Relaxed structures: Fm-3m NbC(100) on Pnma BeAl2O4(100)

7 cells of NbC(100) on 3 of BeAl2O4(100), with [013] along [01-1]; the film is strained by +4.0% and −0.8% in the plane and −0.3% along its normal. The learned potential PET-MAD placed the film on the substrate, for up to three pairs of terminations. DFT then relaxed up to 6 Å on each side of the interface, with the rest of the substrate held and the rest of the film rigid, and the same atoms of each slab alone.

The interface (48 Al, 24 Be, 42 C, 42 Nb and 96 O atoms), relaxed in r2SCAN+rVV10:
252
Lattice="4.4146 5.4603 0 -8.8292 5.4603 0 0 0 44.8" pbc="T T F"
O -1.108 2.645 6.986
Al -6.339 4.096 7.001
Al -1.924 4.096 7.001
Al 2.491 4.096 7.001
O -5.521 5.545 6.986
O -1.106 5.545 6.986
O 3.308 5.545 6.986
O -5.522 8.106 6.986
O -1.108 8.106 6.986
Be -1.861 1.365 7.556
Be -6.275 6.825 7.556
Be -1.86 6.825 7.556
O 1.054 1.364 7.823
O -3.361 6.824 7.823
O 1.054 6.824 7.823
O -3.348 4.095 7.923
O 1.066 4.095 7.923
O -3.348 9.555 7.923
Al 0.044 0.066 8.533
Al 0.044 2.663 8.533
Al -4.371 5.526 8.533
Al 0.044 5.526 8.533
Al -4.37 8.123 8.533
Al 0.044 8.123 8.533
O -1.099 1.365 9.191
O -5.514 6.825 9.191
O -1.099 6.825 9.191
O -5.372 4.095 9.342
O -0.958 4.095 9.342
O -5.372 9.555 9.342
Be -2.497 4.094 9.565
Be 1.917 4.094 9.565
Be -2.497 9.554 9.565
O -3.281 2.83 10.121
O 1.133 2.83 10.121
O -7.696 5.359 10.121
O -3.281 5.359 10.121
O 1.133 5.359 10.121
O -3.281 8.29 10.121
Al -6.632 6.824 10.67
Al -2.217 6.824 10.67
Al 2.197 6.824 10.67
Al -4.44 4.095 11.114
Al -0.026 4.095 11.114
Al -4.44 9.555 11.114
O -1.075 2.647 11.708
O -5.489 5.544 11.708
O -1.075 5.544 11.708
O 3.34 5.544 11.708
O -5.489 8.107 11.708
O -1.075 8.107 11.708
Be -0.291 1.365 12.369
O -7.562 6.825 12.393
Be -4.706 6.825 12.369
O -3.148 6.825 12.393
Be -0.291 6.825 12.369
O 1.267 6.825 12.393
O -3.348 4.095 12.611
O 1.067 4.095 12.611
O -3.348 9.556 12.611
Al -2.207 2.73 13.24
Al 2.207 2.73 13.24
Al -6.622 5.46 13.24
Al -2.207 5.46 13.24
Al 2.207 5.46 13.24
Al -2.207 8.191 13.24
O -1.067 1.365 13.87
O -5.481 6.825 13.87
O -1.067 6.825 13.87
O -5.681 4.095 14.088
Be -4.123 4.095 14.111
O -1.267 4.095 14.088
Be 0.291 4.095 14.111
O 3.148 4.095 14.088
Be -4.123 9.556 14.111
O -3.34 2.813 14.772
O 1.075 2.813 14.772
O -7.755 5.377 14.772
O -3.34 5.377 14.772
O 1.075 5.377 14.772
O -3.34 8.274 14.772
Al 0.022 1.365 15.373
Al -4.392 6.825 15.373
Al 0.022 6.825 15.373
Al -6.6 4.095 15.796
Al -2.185 4.095 15.796
Al 2.23 4.095 15.796
O -1.133 2.647 16.397
O -5.547 5.544 16.397
O -1.133 5.544 16.397
O 3.282 5.544 16.397
O -5.547 8.107 16.397
O -1.133 8.107 16.397
Be -1.916 1.365 17.058
O 0.94 1.365 17.081
Be -6.331 6.825 17.058
O -3.474 6.825 17.081
Be -1.916 6.825 17.058
O 0.94 6.825 17.081
O -3.274 4.095 17.3
O 1.141 4.095 17.3
O -3.274 9.556 17.3
Al 0 0 17.929
Al -4.415 2.73 17.929
Al 0 2.73 17.929
Al -4.415 5.46 17.929
Al 0 5.46 17.929
Al -4.415 8.191 17.929
O -1.141 1.365 18.558
O -5.555 6.825 18.558
O -1.141 6.825 18.558
O -5.355 4.095 18.776
Be -2.499 4.095 18.8
O -0.941 4.095 18.776
Be 1.916 4.095 18.8
O -5.355 9.556 18.776
Be -2.499 9.556 18.8
O -3.282 2.814 19.461
O 1.133 2.814 19.461
O -7.697 5.377 19.461
O -3.282 5.377 19.461
O 1.133 5.377 19.461
O -3.282 8.274 19.461
Al -6.654 6.836 20.056
Al -2.227 6.83 20.061
Al 2.18 6.819 20.062
Al -4.416 4.081 20.472
Al -0.017 4.094 20.516
Al -4.444 9.556 20.508
O -1.063 2.622 21.044
O 3.326 5.534 21.057
O -5.471 5.553 21.058
O -1.052 5.572 21.062
O -5.5 8.084 21.084
O -1.079 8.125 21.087
Be -4.678 6.835 21.619
Be -0.309 1.339 21.687
O -3.136 6.836 21.744
Be -0.289 6.852 21.689
O -7.584 6.803 21.836
O 1.253 6.81 21.789
O -3.313 4.077 21.928
O -3.348 9.613 22.044
O 1.043 4.066 22.079
Al -2.166 2.786 22.595
Al -6.548 5.392 22.559
Al -2.143 5.417 22.599
Al 2.198 5.391 22.627
Al 2.178 2.73 22.692
Al -2.213 8.23 22.664
O -1.152 1.341 23.173
O -5.628 6.777 23.307
O -1.085 6.852 23.272
O 3.122 4.05 23.387
O -1.177 4.099 23.355
O -5.632 4.109 23.454
Be -4.061 4.11 23.466
Be -4.201 9.488 23.628
Be 0.289 4.111 23.726
O -3.309 5.389 23.979
O -3.433 8.166 24.035
O -3.259 2.863 24.122
O 1.055 5.485 24.341
O 0.897 2.719 24.389
Al -4.253 6.712 24.379
Al 0.149 6.997 24.517
Al -0.181 1.333 24.575
O -8.187 5.256 24.559
C -1.039 1.466 26.462
C 0.078 7.623 26.534
Nb -2.41 3.541 26.624
C 2.748 3.796 26.641
C -0.503 4.571 26.643
C -3.664 5.407 26.625
Nb 0.92 2.616 26.72
Nb 1.508 5.609 26.652
C -6.714 6.174 26.718
C -2.984 8.512 26.721
Nb -4.149 10.349 26.681
Nb -5.571 4.287 26.797
Nb -1.837 6.634 26.82
Nb -4.9 7.363 26.927
Nb -1.098 1.481 28.797
C -2.351 3.409 28.775
Nb -0.451 4.541 28.84
C 1.434 5.761 28.814
Nb 0.228 7.639 28.826
C 0.799 2.649 28.866
Nb 2.665 3.906 28.926
C -5.507 4.217 28.863
Nb -3.594 5.317 28.916
Nb -6.829 6.199 28.949
C -1.721 6.553 28.862
C -4.877 7.318 28.948
C -4.249 10.456 28.873
Nb -2.981 8.532 28.965
C -1.095 1.477 31.085
Nb 0.783 2.658 31.076
Nb -2.349 3.422 31.059
C 2.691 3.814 31.13
Nb -5.49 4.189 31.08
C -0.463 4.594 31.104
C -3.61 5.373 31.119
Nb 1.426 5.775 31.062
C -6.767 6.155 31.14
Nb -1.716 6.538 31.078
Nb -4.871 7.321 31.121
C 0.177 7.708 31.078
C -2.978 8.495 31.147
Nb -4.248 10.45 31.102
Nb -1.09 1.473 33.322
C 0.802 2.643 33.322
C -2.351 3.423 33.322
Nb 2.694 3.813 33.322
C -5.505 4.203 33.322
Nb -0.459 4.593 33.322
Nb -3.613 5.373 33.322
C 1.433 5.763 33.322
Nb -6.766 6.154 33.322
C -1.721 6.543 33.322
C -4.874 7.324 33.322
Nb 0.171 7.714 33.322
Nb -2.982 8.494 33.322
C -4.243 10.444 33.322
Nb 0.804 2.644 35.513
Nb -2.349 3.424 35.513
Nb -5.502 4.204 35.513
Nb 1.435 5.764 35.513
Nb -1.718 6.545 35.513
Nb -4.872 7.324 35.513
Nb -4.241 10.445 35.513
C -1.088 1.474 35.575
C 2.696 3.814 35.575
C -0.458 4.594 35.575
C -3.611 5.374 35.575
C -6.764 6.154 35.575
C 0.173 7.714 35.575
C -2.98 8.495 35.575
Nb -1.088 1.476 37.625
Nb 2.696 3.816 37.625
Nb -0.457 4.596 37.625
Nb -3.61 5.376 37.625
Nb -6.764 6.156 37.625
Nb 0.174 7.716 37.625
Nb -2.98 8.496 37.625
C 0.805 2.643 37.83
C -2.348 3.423 37.83
C -5.502 4.204 37.83
C 1.436 5.764 37.83
C -1.718 6.544 37.83
C -4.871 7.324 37.83
C -4.24 10.444 37.83

The strained slab of Fm-3m NbC(100) alone (42 C and 42 Nb atoms), relaxed in r2SCAN+rVV10:
84
Lattice="4.4146 5.4603 0 -8.8292 5.4603 0 0 0 25.6" pbc="T T F"
C -1.127 1.569 7.222
C 2.656 3.909 7.222
C -0.497 4.689 7.222
C -3.65 5.469 7.222
C -6.803 6.249 7.222
C 0.134 7.809 7.222
C -3.019 8.589 7.222
Nb 0.764 2.739 7.383
Nb -2.389 3.519 7.383
Nb -5.542 4.299 7.383
Nb 1.395 5.859 7.383
Nb -1.758 6.639 7.383
Nb -4.911 7.419 7.383
Nb -4.281 10.539 7.383
C 0.764 2.739 9.44
C -2.389 3.519 9.44
C -5.542 4.299 9.44
C 1.395 5.859 9.44
C -1.758 6.639 9.44
C -4.912 7.419 9.44
C -4.281 10.539 9.44
Nb -1.128 1.569 9.512
Nb 2.656 3.909 9.512
Nb -0.497 4.689 9.512
Nb -3.65 5.469 9.512
Nb -6.803 6.249 9.512
Nb 0.134 7.809 9.512
Nb -3.019 8.589 9.512
C -1.128 1.569 11.72
Nb 0.764 2.739 11.678
Nb -2.39 3.52 11.678
C 2.656 3.909 11.72
Nb -5.543 4.3 11.678
C -0.497 4.689 11.72
C -3.651 5.469 11.72
Nb 1.394 5.86 11.678
C -6.804 6.249 11.72
Nb -1.759 6.64 11.678
Nb -4.912 7.42 11.678
C 0.133 7.809 11.72
C -3.02 8.59 11.72
Nb -4.282 10.54 11.678
Nb -1.128 1.569 13.917
C 0.764 2.739 13.917
C -2.389 3.519 13.917
Nb 2.656 3.909 13.917
C -5.542 4.299 13.917
Nb -0.497 4.689 13.917
Nb -3.65 5.469 13.917
C 1.395 5.859 13.917
Nb -6.804 6.249 13.917
C -1.758 6.639 13.917
C -4.912 7.42 13.917
Nb 0.134 7.809 13.917
Nb -3.02 8.589 13.917
C -4.281 10.54 13.917
Nb 0.767 2.74 16.108
Nb -2.387 3.52 16.108
Nb -5.54 4.3 16.108
Nb 1.397 5.86 16.108
Nb -1.756 6.64 16.108
Nb -4.909 7.42 16.108
Nb -4.279 10.541 16.108
C -1.126 1.57 16.17
C 2.658 3.91 16.17
C -0.495 4.69 16.17
C -3.649 5.47 16.17
C -6.802 6.25 16.17
C 0.135 7.81 16.17
C -3.018 8.59 16.17
Nb -1.125 1.571 18.22
Nb 2.659 3.912 18.22
Nb -0.495 4.692 18.22
Nb -3.648 5.472 18.22
Nb -6.801 6.252 18.22
Nb 0.136 7.812 18.22
Nb -3.017 8.592 18.22
C 0.767 2.739 18.425
C -2.386 3.519 18.425
C -5.539 4.299 18.425
C 1.398 5.859 18.425
C -1.755 6.639 18.425
C -4.909 7.42 18.425
C -4.278 10.54 18.425
